Relaxed structures: amorphous Zr61Si31Hf8

A learned potential made each cell by melting and quenching, and DFT then relaxed it at 0 K.

A cell of the glass, with its volume free (8 Hf, 31 Si and 61 Zr atoms), relaxed in r2SCAN:
100
Lattice="12.6522 0 0 0 12.6522 0 0 0 12.6522" pbc="T T T"
Zr 3.214 3.398 0.042
Zr 3.274 6.692 0.481
Si 11.285 7.087 0.523
Zr 6.75 6.633 0.61
Zr 0.547 5.223 0.777
Si 5.044 1.497 0.919
Zr 12 2.202 0.874
Hf 6.737 3.601 1.039
Zr 9.736 4.913 1.044
Zr 2.275 0.652 1.162
Si 9.116 2.19 1.248
Zr 11.796 9.626 1.371
Zr 9.084 8.656 1.612
Si 7.634 11.039 1.711
Si 1.135 7.711 1.847
Zr 5.745 8.834 2.03
Zr 9.956 12.29 2.017
Zr 2.118 10.318 2.06
Zr 5.022 11.737 2.056
Si 12.612 12.202 2.126
Si 1.532 3.065 2.306
Zr 5.134 5.807 2.928
Zr 7.289 0.945 2.997
Si 3.354 7.963 3.105
Zr 4.061 2.402 3.314
Zr 11.516 6.882 3.286
Zr 2.176 5.509 3.382
Zr 7.986 6.675 3.468
Si 9.76 4.727 3.62
Si 3.052 12.472 3.729
Zr 10.089 2.074 4.041
Zr 12.312 4.118 4.114
Zr 0.631 1.23 4.235
Si 9.714 8.664 4.25
Zr 7.453 10.251 4.318
Zr 11.377 10.756 4.285
Zr 7.138 3.607 4.36
Si 5.867 7.972 4.67
Zr 1.207 8.684 4.662
Zr 4.148 10.092 4.653
Si 9.087 12.389 4.943
Si 4.315 4.464 4.984
Zr 5.544 0.163 5.231
Si 0.684 6.228 5.632
Si 3.014 1.298 5.71
Zr 3.518 6.943 5.949
Si 8.202 7.834 5.988
Zr 1.684 11.508 5.96
Zr 9.472 4.777 6.201
Zr 6.35 5.792 6.207
Hf 11.065 7.578 6.338
Si 11.804 2.659 6.401
Zr 2.12 3.998 6.494
Si 12.245 9.956 6.743
Zr 9.384 10.16 6.736
Zr 11.297 0.004 6.783
Zr 5.088 2.592 6.77
Zr 8.535 1.733 6.918
Si 3.173 9.445 7.086
Si 7.172 11.693 7.08
Zr 6.032 9.082 7.25
Hf 1.351 1.32 7.725
Hf 12.039 5.074 7.77
Zr 1.069 7.884 7.897
Zr 4.031 12.219 7.859
Si 4.253 4.996 8.277
Zr 8.904 7.08 8.499
Zr 6.901 3.843 8.669
Si 6.197 6.487 8.766
Si 9.583 4.264 8.897
Zr 6.437 0.749 9.198
Zr 3.719 7.753 9.232
Si 11.599 7.259 9.34
Zr 11.173 9.919 9.265
Zr 1.836 10.699 9.286
Si 12.353 12.456 9.307
Zr 11.64 2.384 9.394
Hf 3.799 2.57 9.443
Zr 7.949 10.336 9.401
Zr 9.541 0.083 9.513
Si 4.929 10.291 9.702
Zr 1.884 5.252 10.016
Zr 6.536 8.138 10.711
Hf 1.622 0.996 10.81
Zr 11.186 5.183 11
Zr 5.012 5.283 10.986
Zr 8.739 2.79 11.071
Hf 8.05 5.503 11.057
Zr 4.302 0.014 11.239
Si 5.846 2.577 11.235
Zr 9.669 8.016 11.264
Si 0.613 3.391 11.423
Zr 0.757 8.31 11.494
Zr 3.947 9.248 12.031
Hf 9.437 10.778 12.019
Si 2.08 11.123 11.991
Zr 12.201 11.85 11.964
Si 10.083 0.768 12.13
Zr 6.397 10.58 12.059
Zr 7.37 0.476 12.469

A cell of the glass, with its volume free (8 Hf, 31 Si and 61 Zr atoms), relaxed in r2SCAN:
100
Lattice="12.6283 0 0 0 12.6283 0 0 0 12.6283" pbc="T T T"
Si 10.221 0.987 0.031
Zr 2.226 2.238 0.013
Zr 7.849 2.348 0.021
Si 1.111 12.149 0.059
Si 5.098 2.93 0.153
Si 0.205 8.802 0.222
Hf 2.858 10.025 0.17
Hf 11.138 10.964 0.467
Si 6.21 6.911 0.563
Zr 8.77 5.303 1.129
Zr 1.128 6.335 1.148
Hf 5.891 9.672 1.071
Si 3.014 4.451 1.48
Si 9.065 0.304 1.946
Hf 12.207 0.701 2.048
Si 11.397 5.312 1.966
Zr 3.899 7.474 1.962
Zr 10.842 8.118 2.027
Zr 5.69 4.791 2.068
Zr 2.836 12.401 2.26
Zr 8.609 10.234 2.644
Hf 4.061 2.308 2.749
Zr 10.063 2.876 2.732
Zr 6.19 11.957 2.725
Hf 0.694 3.423 2.796
Zr 0.972 9.733 2.829
Zr 7.151 2.197 2.895
Zr 7.593 7.344 2.963
Si 3.905 10.01 3.004
Si 11.176 10.971 3.147
Si 7.856 4.66 3.763
Hf 2.916 5.036 4.01
Zr 0.297 6.81 3.987
Si 5.207 6.442 4.229
Zr 10.135 5.872 4.354
Zr 9.562 0.267 4.549
Zr 6.068 9.002 4.466
Si 11.934 1.781 4.603
Si 2.281 11.189 4.758
Zr 2.161 1.451 4.983
Zr 10.297 9.155 5.035
Zr 5.977 1.015 5.133
Zr 3.037 8.384 5.054
Si 7.588 11.173 5.2
Zr 5.487 3.86 5.28
Zr 12.344 11.867 5.469
Si 0.483 9.192 5.691
Zr 4.827 11.245 5.722
Zr 8.478 2.913 5.754
Zr 12.564 4.088 5.889
Si 1.713 6.132 6.187
Zr 7.551 6.226 6.173
Si 2.841 3.796 6.535
Zr 4.344 6.374 6.759
Zr 11.741 6.866 6.816
Si 9.864 11.43 6.823
Si 9.989 4.819 6.966
Zr 8.02 9.187 7.228
Zr 10.72 1.548 7.302
Si 6.378 2.409 7.475
Zr 2.18 11.152 7.487
Zr 4.004 1.174 7.624
Zr 7.581 0.057 7.657
Zr 1.077 1.937 7.848
Zr 11.489 9.575 7.883
Zr 1.856 8.198 8.027
Zr 4.875 9.071 7.998
Si 12.443 12.136 8.406
Zr 4.916 4.393 8.577
Zr 7.998 4.193 8.663
Zr 1.721 5.127 8.746
Si 6.618 6.911 8.817
Zr 9.441 6.834 9.168
Zr 11.372 4.286 9.288
Si 3.839 6.737 9.373
Si 12.22 7.282 9.429
Zr 5.118 11.518 9.604
Zr 9.902 11.672 9.628
Si 3.078 2.804 9.804
Zr 7.492 9.638 10.033
Si 2.982 9.933 9.954
Hf 9.378 1.928 10.184
Zr 5.622 2.085 10.234
Zr 2.466 0.169 10.294
Si 7.398 0.094 10.404
Si 0.786 2.869 10.366
Zr 0.414 10.296 10.483
Zr 12.111 0.692 10.847
Zr 10.428 9.141 10.827
Zr 1.877 7.547 11.09
Si 9.367 4.54 11.153
Zr 6.714 5.108 11.237
Zr 5.048 8.33 11.164
Si 0.835 5.006 11.393
Zr 3.669 5.045 11.542
Zr 11.249 6.525 11.943
Zr 5.085 0.099 12.569
Zr 11.531 3.398 12.584
Zr 8.481 8.234 12.61
Zr 8.117 11.452 12.556

A cell of the glass, with its volume free (8 Hf, 31 Si and 61 Zr atoms), relaxed in r2SCAN:
100
Lattice="12.6397 0 0 0 12.6397 0 0 0 12.6397" pbc="T T T"
Hf 6.701 8.032 0.31
Hf 4.09 9.925 0.49
Zr 7.124 2.2 0.619
Zr 12.518 1.137 0.705
Zr 12.456 10.858 0.676
Hf 11.656 6.368 0.773
Si 1.984 6.021 0.871
Si 2.35 11.984 1.318
Zr 9.498 8.899 1.404
Zr 9.543 12.451 1.514
Zr 0.793 3.775 1.63
Zr 6.905 10.984 1.554
Hf 3.21 1.849 1.723
Zr 10.064 2.902 1.659
Si 5.564 6.002 1.659
Zr 8.315 5.663 1.751
Si 5.694 0.679 2.444
Si 1.841 9.809 2.49
Zr 5.969 3.515 2.656
Zr 3.833 7.922 2.693
Si 11.728 12.442 2.897
Zr 3.341 4.783 2.985
Si 11.428 4.752 3.096
Zr 0.84 6.998 3.106
Zr 4.241 11.151 3.221
Zr 7.106 8.381 3.337
Si 8.865 10.598 3.493
Zr 11.831 9.827 3.614
Zr 7.97 1.505 3.72
Zr 10.398 7.037 3.727
Si 1.888 2.637 3.976
Zr 1.425 12.401 4.035
Zr 11.824 2.213 4.156
Zr 4.448 1.683 4.562
Zr 5.667 6.033 4.656
Zr 9.177 4.103 4.782
Zr 6.7 11.464 5.038
Si 2.772 6.476 5.085
Si 5.128 9.043 5.062
Si 8.271 6.642 5.223
Zr 2.356 9.317 5.202
Zr 10.21 12.348 5.165
Si 6.464 3.336 5.444
Zr 0.387 4.75 5.386
Si 12.233 7.814 5.517
Zr 9.755 9.207 5.727
Si 3.629 12.054 5.782
Hf 3.887 4.317 6.484
Zr 1.966 1.975 6.561
Zr 12.607 10.436 6.564
Si 12.419 0.523 6.696
Zr 8.014 1.32 6.734
Zr 7.188 8.445 6.838
Zr 10.344 6.147 6.999
Si 8.458 11.089 7.019
Zr 10.886 2.69 7.052
Zr 4.307 7.48 7.222
Zr 5.134 1.258 7.422
Hf 7.01 5.214 7.374
Zr 1.185 6.819 7.554
Zr 4.988 10.445 7.629
Si 11.519 8.431 7.86
Si 2.271 9.382 7.895
Si 1.776 4.1 8.228
Zr 2.17 12.084 8.177
Zr 10.656 12.035 8.44
Si 12.092 4.603 8.714
Si 5.394 3.707 8.772
Si 9.242 1.569 8.966
Si 8.466 6.699 9.044
Zr 9.287 9.289 9.064
Zr 7.411 12.08 9.227
Zr 3.853 5.802 9.312
Zr 9.411 4.2 9.378
Zr 0.141 1.865 9.493
Zr 3.322 2.314 9.672
Zr 6.182 7.955 9.741
Si 4.525 12.403 9.684
Zr 0.208 9.91 9.828
Zr 11.617 6.889 10.046
Si 1.828 7.63 10.056
Zr 3.539 9.754 10.231
Zr 6.825 2.11 10.313
Zr 1.449 5.084 10.872
Si 11.911 12.278 10.973
Zr 6.524 5.191 11.067
Hf 6.368 10.406 11.256
Zr 2.014 12.376 11.313
Zr 9.864 1.441 11.48
Zr 9.558 10.757 11.504
Zr 11.575 3.97 11.654
Zr 9.181 6.872 11.677
Si 1.705 2.545 11.917
Si 8.834 4.019 12.048
Hf 3.994 7.036 11.983
Si 11.309 8.719 11.964
Si 7.648 12.61 11.986
Zr 4.878 0.161 12.429
Zr 4.052 3.976 12.575
Zr 1.355 8.459 12.598

A cell of the glass, with its volume free (8 Hf, 31 Si and 61 Zr atoms), relaxed in r2SCAN:
100
Lattice="12.6218 0 0 0 12.6218 0 0 0 12.6218" pbc="T T T"
Zr 7.638 1.619 0.074
Zr 9.354 4.611 0.054
Zr 6.443 8.986 0.113
Zr 3.035 9.838 0.176
Zr 0.064 12.019 0.226
Zr 11.207 2.194 0.375
Si 2.82 12.519 0.565
Si 4.112 7.383 0.921
Zr 8.7 7.279 1.235
Zr 8.29 11.46 1.424
Zr 5.475 11.658 1.364
Zr 3.211 4.826 1.645
Si 0.74 9.212 1.619
Zr 10.638 9.731 1.699
Si 0.475 3.925 1.789
Zr 11.954 6.64 1.792
Zr 4.265 1.704 2.08
Si 9.157 2.752 2.149
Zr 6.724 3.91 2.067
Si 4.686 9.282 2.34
Zr 0.845 1.098 2.351
Si 6.988 1.165 2.553
Hf 10.359 0.293 2.745
Si 12.465 11.288 2.899
Zr 5.751 6.745 3.001
Zr 7.391 9.421 3.091
Zr 2.613 11.06 3.103
Hf 2.543 7.818 3.172
Zr 9.422 5.268 3.388
Si 10.006 8.042 3.706
Hf 11.34 2.861 3.756
Hf 1.858 3.041 4.035
Zr 12.503 9.015 4.311
Si 3.42 0.694 4.442
Si 2.94 5.435 4.406
Zr 6.037 12.23 4.432
Zr 4.829 3.403 4.539
Zr 0.135 5.527 4.514
Zr 8.041 2.394 4.707
Si 7.091 4.952 4.757
Zr 9.365 10.753 4.936
Zr 4.849 9.239 5.025
Zr 0.224 12.271 5.342
Zr 7.852 7.516 5.369
Si 10.325 0.931 5.542
Si 2.154 9.735 5.517
Zr 4.938 6.437 5.89
Zr 9.785 4.628 6.188
Si 2.399 1.757 6.293
Zr 1.746 7.175 6.285
Zr 10.924 7.365 6.404
Si 7.995 0.296 6.503
Si 11.281 10.026 6.552
Zr 5.396 1.393 6.731
Zr 3.177 11.805 6.809
Zr 12.35 2.445 6.926
Hf 2.658 4.328 6.944
Si 12.54 5.242 7.223
Zr 6.441 10.833 7.165
Si 8.856 9.209 7.272
Zr 6.264 4.194 7.364
Zr 9.188 2.442 7.844
Zr 3.597 9.008 7.878
Zr 10.3 12.066 7.95
Hf 0.753 9.903 8.043
Si 0.68 0.032 8.068
Zr 8.513 6.321 8.191
Si 3.833 6.333 8.346
Zr 6.252 8.024 8.31
Si 4.659 12.613 8.856
Zr 2.595 1.869 8.975
Si 0.877 3.943 9.097
Si 5.211 2.413 9.209
Zr 1.083 6.769 9.33
Zr 10.696 9.016 9.275
Zr 7.367 0.569 9.359
Zr 10.775 4.596 9.441
Si 6.019 5.752 9.721
Zr 8.023 10.079 9.76
Si 12.123 11.48 9.97
Zr 12.121 1.622 10.056
Si 2.283 9.134 10.279
Zr 5.047 10.441 10.26
Zr 2.215 11.888 10.326
Zr 3.578 4.459 10.396
Zr 7.168 3.62 10.537
Si 9.503 2.225 10.673
Zr 4.352 7.538 10.79
Hf 8.089 7.063 10.92
Zr 4.731 0.89 11.418
Zr 9.87 12.008 11.4
Zr 11.06 6.929 11.547
Zr 12.567 9.428 11.611
Zr 0.283 4.525 11.672
Si 6.984 11.78 11.67
Si 9.464 9.238 11.904
Zr 2.039 2.338 12.304
Zr 1.679 7.02 12.417
Si 4.922 3.31 12.576
Hf 6.056 5.773 12.559

A cell of the glass, with its volume free (8 Hf, 31 Si and 61 Zr atoms), relaxed in r2SCAN:
100
Lattice="12.6285 0 0 0 12.6285 0 0 0 12.6285" pbc="T T T"
Zr 2.172 7.481 0.21
Zr 11.787 11.694 0.261
Zr 10.87 2.197 0.364
Zr 6.518 11.947 0.355
Hf 3.601 1.328 0.714
Zr 11.632 8.265 0.722
Zr 5.214 6.896 0.803
Si 9.13 0.252 1.325
Zr 8.435 7.119 1.262
Si 6.582 9.338 1.307
Si 4.169 3.957 1.387
Hf 1.375 3.954 1.548
Zr 9.193 10.197 1.704
Zr 1.929 10.927 1.674
Zr 10.679 5.173 2.048
Si 0.453 6.409 2.005
Zr 6.021 1.751 2.136
Zr 1.062 1.187 2.413
Zr 8.848 2.919 2.448
Si 3.496 8.688 2.488
Hf 6.295 4.863 2.627
Si 11.953 10.081 2.739
Si 11.621 2.915 2.964
Zr 3.312 6.053 2.985
Zr 5.13 10.91 3.004
Zr 11.029 0.038 3.348
Si 3.467 0.391 3.443
Zr 10.447 7.703 3.545
Zr 6.623 8.022 3.713
Zr 7.927 12.452 3.751
Si 8.376 5.866 3.895
Zr 3.572 3.114 3.974
Zr 1.04 8.182 4.018
Zr 0.574 5.042 4.331
Zr 1.183 11.395 4.405
Si 8.732 9.724 4.522
Zr 7.229 2.997 4.769
Si 9.789 1.61 5.189
Zr 10.183 4.402 5.231
Zr 5.564 0.505 5.322
Zr 0.109 2.27 5.269
Hf 3.868 8.567 5.33
Zr 11.354 9.748 5.504
Si 3.766 11.165 5.482
Si 2.828 6.162 5.551
Zr 5.73 5.411 5.737
Si 11.512 6.762 5.871
Zr 6.477 10.396 5.988
Zr 2.638 0.904 6.329
Si 4.923 2.912 6.306
Zr 8.835 7.461 6.283
Zr 9.127 11.745 6.389
Si 6.132 7.814 6.556
Si 12.397 4.566 6.891
Zr 11.969 12.494 6.861
Zr 2.501 3.943 6.999
Zr 1.47 10.065 7.003
Zr 7.603 1.701 7.282
Si 8.244 4.422 7.513
Zr 1.052 6.998 7.462
Zr 10.626 2.634 7.711
Si 11.35 8.357 7.809
Si 0.695 2.015 7.89
Si 5.002 1.377 8.082
Zr 3.989 6.648 8.093
Zr 4.094 11.568 8.154
Zr 10.49 5.775 8.647
Si 1.479 12.257 8.689
Si 9.738 0.152 8.793
Hf 5.85 9.212 8.79
Zr 5.56 3.973 8.863
Zr 7.319 6.588 8.923
Zr 9.134 9.345 8.93
Zr 7.094 11.887 8.966
Zr 0.815 4.317 9.387
Zr 2.819 1.928 9.59
Zr 11.992 10.72 9.631
Zr 2.666 9.219 9.734
Zr 8.578 2.659 9.919
Zr 11.985 0.991 10.078
Si 2.038 6.615 10.184
Zr 12.232 7.956 10.337
Si 11.075 3.572 10.43
Si 5.095 11.192 10.647
Zr 5.678 1.364 10.749
Zr 4.726 7.162 10.83
Si 9.478 7.3 10.947
Zr 2.321 12.088 11.332
Zr 9.154 12.165 11.325
Zr 7.27 9.256 11.411
Hf 3.168 4.454 11.528
Si 7.218 6.499 11.579
Si 10.092 9.664 11.569
Si 1.055 9.795 11.927
Hf 1.097 2.283 11.97
Zr 12.396 5.448 11.956
Zr 9.18 4.65 12.112
Zr 6.194 4.067 12.156
Si 7.977 1.905 12.499
Hf 4.119 9.773 12.62

A cell of the glass, with its volume free (8 Hf, 31 Si and 61 Zr atoms), relaxed in r2SCAN:
100
Lattice="12.6335 0 0 0 12.6335 0 0 0 12.6335" pbc="T T T"
Si 1.573 6.147 0.113
Si 10.872 2.256 0.184
Si 10.992 10.31 0.28
Zr 4.304 6.001 0.617
Zr 1.035 10.876 0.615
Si 7.342 2.833 0.674
Hf 12.095 4.581 0.842
Si 8.254 0.615 1.027
Zr 1.08 1.818 1.324
Zr 6.132 11.617 1.297
Zr 4.39 3.056 1.611
Zr 6.145 8.221 1.79
Zr 2.282 8.195 1.916
Zr 8.751 10.054 1.87
Zr 10.896 12.526 1.892
Hf 9.477 6.79 2.081
Hf 3.41 12.56 2.137
Zr 6.917 4.86 2.341
Si 4.269 10.028 2.503
Zr 9.459 2.765 2.699
Zr 1.843 4.786 2.676
Si 12.308 6.759 2.709
Zr 12.011 9.528 2.835
Zr 6.365 1.634 3.005
Si 0.776 12.157 3.008
Si 8.391 12.518 3.287
Zr 4.267 6.039 3.524
Si 2.684 2.23 3.683
Hf 12.54 2.11 3.764
Si 7.761 8.617 3.987
Si 9.215 5.13 4.132
Zr 6.257 11.058 4.24
Si 10.315 0.758 4.422
Zr 2.277 10.34 4.382
Zr 11.876 4.788 4.733
Si 7.45 3.661 4.769
Zr 1.566 7.222 4.835
Zr 9.682 10.693 4.825
Zr 4.835 8.378 4.855
Zr 4.729 3.504 5.014
Zr 10.232 7.566 4.958
Zr 7.065 6.304 5.438
Si 12.419 9.223 5.524
Zr 12.376 11.937 5.506
Zr 7.922 1.213 5.723
Zr 4.59 0.626 5.765
Hf 1.59 1.769 6.214
Si 4.405 5.984 6.295
Zr 1.946 4.65 6.405
Zr 7.692 9.463 6.607
Si 2.239 11.893 6.597
Zr 11.145 1.87 6.692
Zr 9.489 4.603 6.923
Zr 4.464 10.359 6.914
Zr 12.267 6.79 7.109
Si 6.693 11.914 7.079
Zr 6.64 3.877 7.445
Si 8.938 7.221 7.475
Si 3.867 2.441 7.619
Zr 10.703 9.401 7.586
Si 12.169 4.189 7.711
Zr 1.298 9.786 7.927
Zr 5.686 7.753 7.996
Si 8.814 2.082 8.155
Zr 2.621 7.223 8.22
Zr 9.384 12.088 8.477
Hf 0.141 12.509 8.521
Zr 6.251 1.354 8.861
Zr 4.256 4.856 8.874
Zr 3.401 12.466 8.988
Zr 1.46 2.622 9.084
Si 3.767 9.589 9.428
Si 0.08 7.847 9.491
Zr 8.283 9.09 9.524
Si 8.395 3.861 9.667
Zr 7.499 6.245 9.699
Zr 10.397 6.442 9.721
Zr 10.949 2.898 9.798
Zr 6.177 11.037 9.763
Si 4.037 2.347 10.147
Zr 0.532 5.291 10.249
Zr 11.44 10.024 10.316
Si 1.399 11.088 10.502
Si 3.077 6.138 10.795
Zr 5.29 7.825 10.965
Zr 8.606 1.593 11.108
Zr 6.037 3.976 11.287
Zr 1.959 8.484 11.266
Zr 11.843 0.214 11.351
Si 0.331 2.741 11.548
Zr 2.348 0.704 11.696
Zr 8.798 11.41 11.674
Zr 5.56 0.935 11.97
Hf 2.703 3.756 11.987
Hf 9.079 8.186 12.053
Zr 9.291 4.661 12.189
Si 6.829 9.712 12.154
Zr 3.963 10.422 12.23
Si 7.098 6.299 12.596
Zr 11.934 7.64 12.613
